Relaxed structures from a DFT study of gaseous AlH2; name: aluminium dihydride

They can include metastable forms and fragments. An ion may have rearranged or come apart. Learned potentials proposed many of the starting structures.

The neutral form of AlH2 (1 Al and 2 H atoms, doublet), relaxed in ωB97X-D3(BJ):
3
pbc="F F F"
Al -0.407 -0.217 -0.298
H -0.717 0.691 0.981
H 1.124 -0.474 -0.682

The cation of AlH2 (1 Al and 2 H atoms, charge +1, singlet), relaxed in ωB97X-D3(BJ):
3
pbc="F F F"
Al -0.001 0.001 -0.001
H -1.158 0.567 0.857
H 1.159 -0.567 -0.855

The anion of AlH2 (1 Al and 2 H atoms, charge -1, singlet), relaxed in ωB97X-D3(BJ):
3
pbc="F F F"
Al -0.544 -0.109 -0.527
H -0.564 0.582 1.018
H 1.108 -0.473 -0.491
